Relaxed surfaces of GaCu17P9 (I-4m2)

Miller indices refer to the conventional cell with roughly a = 11.6 Å, c = 5.5 Å. A slab's termination, or an adsorbate's site, needn't be the most stable one. Unless it was free, the lattice is the bulk crystal's, which may come from another functional.

A (301) slab (68 Cu, 4 Ga and 36 P atoms), relaxed in r2SCAN with the first 54 atoms held:
108
Lattice="11.6102 0 0 5.7905 10.0632 0 0 0 25.2452" pbc="T T F"
Cu 7.737 2.297 10.25
Cu 13.54 5.54 10.231
Cu 5.85 5.56 10.25
Cu 9.621 5.564 10.244
Cu 11.555 8.973 10.231
Cu 3.874 2.24 10.33
Cu 11.61 2.291 10.306
Cu 7.776 8.921 10.306
Cu 15.471 8.947 10.268
P 7.736 0.044 11.05
P 3.897 6.683 11.05
P 11.574 6.693 11.035
P 0.014 0.008 11.101
P 3.875 0.007 11.061
P 1.938 3.355 11.061
P 5.805 3.357 11.059
P 9.672 3.359 11.056
P 7.735 6.708 11.056
Cu 1.941 1.123 11.842
Cu 9.68 1.117 11.845
Cu 5.796 7.833 11.845
Ga 13.54 7.831 11.849
Cu 5.809 1.115 11.852
Cu 3.864 4.479 11.852
Cu 7.747 4.48 11.85
Cu 11.61 4.481 11.853
Cu 9.675 7.828 11.853
Cu 3.876 0.065 13.411
Cu 1.989 3.328 13.411
Cu 5.761 3.331 13.405
Cu 9.68 3.307 13.392
Cu 7.694 6.741 13.392
Cu 11.61 6.714 13.43
Cu 0.013 0.008 13.492
Cu 7.75 0.058 13.467
Cu 3.916 6.688 13.467
P 1.945 1.125 14.22
P 5.812 1.127 14.217
P 9.688 1.123 14.223
P 3.875 4.475 14.217
P 7.714 4.461 14.196
P 11.647 4.45 14.211
P 5.805 7.837 14.223
P 9.666 7.875 14.211
P 13.554 7.839 14.262
Cu 3.886 2.247 15.011
Cu 7.75 2.249 15.014
Cu 11.614 2.246 15.013
Cu 5.814 5.596 15.014
Ga 9.68 5.598 15.01
Cu 13.546 5.601 15.007
Cu 7.739 8.946 15.013
Cu 11.61 8.947 15.007
Cu 15.481 8.953 15.003
Cu 1.952 1.129 7.492
Cu 9.661 1.123 7.506
Cu 5.792 7.814 7.506
Cu 5.798 1.117 7.56
Cu 3.86 4.468 7.56
Cu 7.735 4.474 7.578
Cu 11.603 4.499 7.591
Cu 9.686 7.814 7.591
Cu 13.515 7.816 7.631
P 11.61 2.25 7.727
P 7.74 8.941 7.727
P 15.459 8.94 7.738
P 3.872 2.239 7.906
P 7.729 2.238 7.871
P 5.795 5.582 7.871
P 9.657 5.585 7.878
P 13.55 5.578 7.857
P 11.592 8.962 7.857
Ga 0.01 0.006 8.723
Cu 3.845 0.004 8.706
Cu 7.758 0.003 8.702
Cu 1.921 3.331 8.706
Cu 5.792 3.35 8.702
Cu 9.687 3.328 8.696
Cu 3.872 6.723 8.702
Cu 7.715 6.736 8.696
Cu 11.604 6.711 8.712
Cu 5.821 1.149 16.524
Cu 7.614 4.403 16.534
Cu 3.899 4.472 16.524
Cu 1.922 1.111 16.567
Cu 9.723 1.106 16.569
Cu 11.679 4.436 16.628
Cu 5.808 7.875 16.569
Cu 9.67 7.91 16.628
Cu 13.563 7.844 16.66
P 11.63 2.24 17.435
P 9.683 5.6 17.412
P 13.563 5.592 17.412
P 7.742 8.963 17.435
P 11.612 8.967 17.412
P 15.487 8.957 17.414
P 3.917 2.265 17.481
P 7.721 2.254 17.508
P 5.804 5.568 17.508
Cu 9.659 3.363 17.629
Cu 7.732 6.695 17.629
Cu 11.616 6.718 17.648
Cu 3.896 0.048 17.73
Cu 7.749 0.031 17.684
Cu 1.984 3.353 17.73
Cu 3.891 6.701 17.684
Cu 0.016 0.009 17.785
Ga 5.813 3.362 18.414

A (211) slab (51 Cu, 3 Ga and 27 P atoms), relaxed in r2SCAN with the first 27 atoms held:
81
Lattice="8.6624 0 0 -2.587 11.3183 0 0 0 24.8336" pbc="T T F"
Cu 5.154 3.219 10.84
Cu 4.313 6.895 10.847
Cu 3.414 10.71 10.837
P 6.899 1.614 11.15
P 6.065 5.361 11.165
P 5.184 9.097 11.168
Ga 0 0 11.48
Cu 7.8 3.768 11.484
Cu -1.725 7.55 11.475
Cu 2.661 0.608 12.122
Cu 1.783 4.381 12.068
Cu 0.901 8.142 12.164
P 3.469 2.781 12.418
P 2.607 6.551 12.422
P 1.744 10.32 12.425
Cu 5.206 1.19 12.737
Cu 4.343 4.956 12.735
Cu 3.477 8.741 12.737
Cu 6.938 5.603 13.319
Cu 7.8 1.783 13.363
Cu 6.075 9.281 13.408
P 0.891 0.189 13.714
P 0.039 3.983 13.653
P -0.851 7.74 13.678
Cu 1.732 2.376 13.99
Cu 0.87 6.15 13.997
Cu 0.011 9.921 13.984
P 7.872 1.801 7.319
Cu 6.231 3.421 7.35
P 7.032 5.616 7.328
Ga -0.464 7.854 7.292
P 6.188 9.333 7.261
Cu 4.481 10.923 7.348
Cu 5.493 7.242 7.655
Cu -0.163 3.969 7.925
Cu 0.655 0.111 7.978
Cu 1.759 8.339 8.451
P 4.367 2.996 8.596
P 3.456 6.774 8.604
P 2.607 10.482 8.58
Cu 2.8 4.618 8.794
Cu 3.734 0.847 8.851
Cu 6.154 1.383 8.852
Cu 5.258 5.16 8.904
Cu 4.318 8.964 8.95
Cu 0.001 2.029 9.512
Cu -1.769 9.337 9.49
Cu -0.905 5.792 9.576
P 1.779 0.399 9.894
P 0.878 4.191 9.918
P 0.024 7.929 9.977
Cu 1.729 6.395 10.24
Cu 0.846 10.074 10.245
Cu 2.554 2.573 10.257
Cu 4.296 2.968 14.577
Cu 3.462 6.769 14.58
Cu 2.615 10.488 14.591
P 6.04 1.343 14.937
P 5.168 5.177 14.929
P 4.328 8.926 14.942
Ga 6.98 3.583 15.303
Cu 6.11 7.343 15.302
Cu 5.244 11.123 15.277
Cu 1.711 0.381 16.041
Cu 0.875 4.164 16.018
Cu -0.04 7.928 15.967
Cu 4.152 0.945 16.103
Cu 3.311 4.724 16.135
Cu 2.434 8.489 16.113
P 1.727 6.351 16.24
P 0.862 10.11 16.22
P 2.592 2.573 16.256
Cu 5.368 9.164 16.931
Cu 7.03 1.548 16.993
Cu 6.14 5.433 17
Cu 0.68 2.138 17.443
Cu -0.174 5.91 17.438
P 6.894 7.537 17.532
Cu -0.996 9.684 17.487
P 6.019 11.286 17.529
P 7.699 3.748 17.576

A (411) slab (85 Cu, 5 Ga and 45 P atoms), relaxed in r2SCAN with the first 45 atoms held:
135
Lattice="11.6102 0 0 1.9593 12.6955 0 0 0 26.2595" pbc="T T F"
Cu 5.764 1.44 11.22
Cu 9.68 1.475 11.25
Cu 1.986 1.509 11.279
P 5.783 3.848 11.431
P 9.716 3.862 11.443
P 1.945 3.839 11.455
Cu 1.956 6.195 11.669
Cu 5.82 6.194 11.672
Cu 9.683 6.197 11.671
Cu 1.959 10.88 12.134
Cu 5.833 10.935 12.146
Cu 9.696 10.86 12.081
P 7.736 0.545 12.295
P 3.875 0.585 12.297
P 11.624 0.593 12.336
Ga 7.75 2.949 12.503
Cu 11.615 2.946 12.5
Cu 3.884 2.953 12.506
Cu 3.89 7.715 12.871
Cu 7.809 7.699 12.894
Cu 11.58 7.694 12.89
P 3.898 10.037 13.131
P 7.764 10.034 13.129
P 11.631 10.032 13.127
Cu 3.9 12.394 13.331
Cu 7.768 12.403 13.339
Cu 11.639 12.4 13.333
Cu 1.904 4.389 13.726
Cu 5.82 4.424 13.756
Cu 9.736 4.459 13.785
P 1.923 6.797 13.937
P 5.856 6.811 13.948
P 9.695 6.789 13.961
Cu 1.959 9.143 14.178
Cu 5.823 9.146 14.177
Cu 9.706 9.144 14.175
Cu 3.876 1.113 14.587
Cu 7.75 1.133 14.64
Cu 11.623 1.189 14.651
P 3.876 3.494 14.801
P 7.764 3.542 14.842
P 11.625 3.534 14.803
Ga 3.89 5.899 15.008
Cu 7.755 5.895 15.006
Cu 11.634 5.902 15.011
P 1.849 7.515 7.072
P 6.1 7.604 7.173
P 9.637 7.562 7.268
Ga 4.898 9.56 7.386
Cu 9.724 5.296 7.576
Cu 5.755 5.371 7.593
Cu 2.021 5.392 7.774
Cu 2.542 9.437 7.839
P 3.894 4.161 7.968
P 7.746 4.201 7.969
P 11.638 4.2 8.023
Cu 3.939 7.031 8.038
Cu 11.585 6.8 8.137
Cu 8.024 8.978 8.226
Cu 11.615 1.931 8.267
Cu 3.902 1.944 8.371
Cu 7.801 6.536 8.352
Cu 7.712 1.999 8.497
P 1.957 0.888 8.826
P 9.65 0.896 8.825
Cu 3.929 11.266 8.819
P 5.803 0.894 8.911
Cu 1.939 3.299 9.108
Cu 9.709 3.323 9.132
Cu 5.783 3.373 9.139
Cu 7.728 11.33 9.13
Cu 11.594 11.295 9.123
Cu 1.961 7.612 9.5
Cu 5.839 7.933 9.552
Cu 9.759 7.867 9.623
P 9.649 10.272 9.663
P 1.934 10.338 9.792
P 5.826 10.336 9.846
Ga 0.016 0.048 9.994
Cu 5.782 12.686 9.97
Cu 9.692 12.681 9.992
Cu 7.744 4.733 10.26
Cu 11.666 4.703 10.317
Cu 3.814 4.755 10.254
P 3.91 7.087 10.636
P 11.641 7.071 10.636
P 7.753 7.06 10.692
Cu 11.601 9.405 10.839
Cu 3.88 9.435 10.855
Cu 7.756 9.393 10.884
Cu 11.62 10.645 15.397
Cu 3.881 10.676 15.374
Cu 7.776 10.665 15.422
P 1.951 0.31 15.576
P 5.825 0.283 15.629
P 9.679 0.284 15.604
Cu 9.683 2.647 15.928
Cu 5.812 2.668 15.894
Cu 1.954 2.705 15.962
Cu 1.811 7.439 16.287
Cu 5.868 7.408 16.348
Cu 9.709 7.357 16.261
P 1.954 9.741 16.453
P 9.709 9.722 16.476
P 5.812 9.766 16.56
Cu 5.871 12.13 16.64
Cu 1.954 12.321 16.717
Cu 9.721 12.279 16.745
Cu 11.598 3.944 17.149
Cu 3.862 8.717 17.082
Cu 7.786 8.751 17.094
Cu 3.892 3.951 17.211
Cu 7.769 4.002 17.226
P 3.894 6.428 17.33
P 7.755 6.451 17.328
P 11.601 6.408 17.359
Cu 1.941 5.375 17.766
Cu 5.83 5.369 17.848
Cu 1.986 0.85 17.907
Cu 9.672 5.412 17.909
Cu 5.755 0.534 18.104
Ga 11.683 8.603 18.106
Cu 4.002 11.094 18.055
P 5.844 3.097 18.215
P 1.938 3.159 18.308
P 9.685 3.168 18.259
Cu 9.737 0.185 18.422
Cu 10.479 10.6 18.438
Cu 7.85 1.867 18.472
Cu 13.001 10.587 18.476
Cu 11.52 1.929 18.609
Cu 3.918 2.025 18.756
P 5.744 12.448 18.963
P 9.553 12.447 19.171
P 2.271 12.468 19.188

A (100) slab (34 Cu, 2 Ga and 18 P atoms), relaxed in r2SCAN with the first 18 atoms held:
54
Lattice="5.4662 0 0 0 11.6248 0 0 0 23.8802" pbc="T T F"
Cu 5.461 0 10.94
P 4.1 1.934 10.948
Cu 2.733 3.829 10.899
Cu 0 3.879 10.949
P 4.116 5.812 10.904
Cu 0 7.745 10.949
Cu 2.733 7.796 10.899
P 4.1 9.691 10.948
Cu 2.766 0 10.998
P 1.367 0 12.882
Cu 2.738 1.943 12.882
Cu 5.434 1.885 12.882
P 1.351 3.834 12.882
Cu 0 5.812 12.882
Ga 2.733 5.812 12.882
P 1.351 7.79 12.882
Cu 2.738 9.682 12.882
Cu 5.434 9.74 12.882
Ga 0.24 0 6.699
P 4.11 1.863 7.015
P 4.092 5.812 7.01
P 4.11 9.762 7.015
Cu 2.742 0 7.21
Cu 2.896 3.85 7.326
Cu 5.288 3.828 7.327
Cu 2.896 7.775 7.326
Cu 5.288 7.796 7.327
Cu 0.048 5.812 8.87
Cu 2.749 1.897 8.984
Cu 5.42 1.899 8.996
P 1.36 3.85 8.99
Cu 2.738 5.812 8.961
P 1.36 7.775 8.99
Cu 2.749 9.728 8.984
Cu 5.42 9.725 8.996
P 1.37 0 9.077
P 4.102 1.935 14.829
P 4.102 9.69 14.829
Cu 0.026 0 14.861
Cu 2.727 0 14.86
Cu 2.724 3.838 14.901
Cu 0.038 3.881 14.87
P 4.129 5.812 14.875
Cu 0.038 7.744 14.87
Cu 2.724 7.787 14.901
Cu 0.162 1.942 16.508
Cu 2.59 1.923 16.538
Cu 2.582 5.812 16.518
Cu 0.162 9.683 16.508
Cu 2.59 9.702 16.538
Cu 0.179 5.812 16.563
P 1.369 0 16.807
P 1.389 3.868 16.844
P 1.389 7.757 16.844
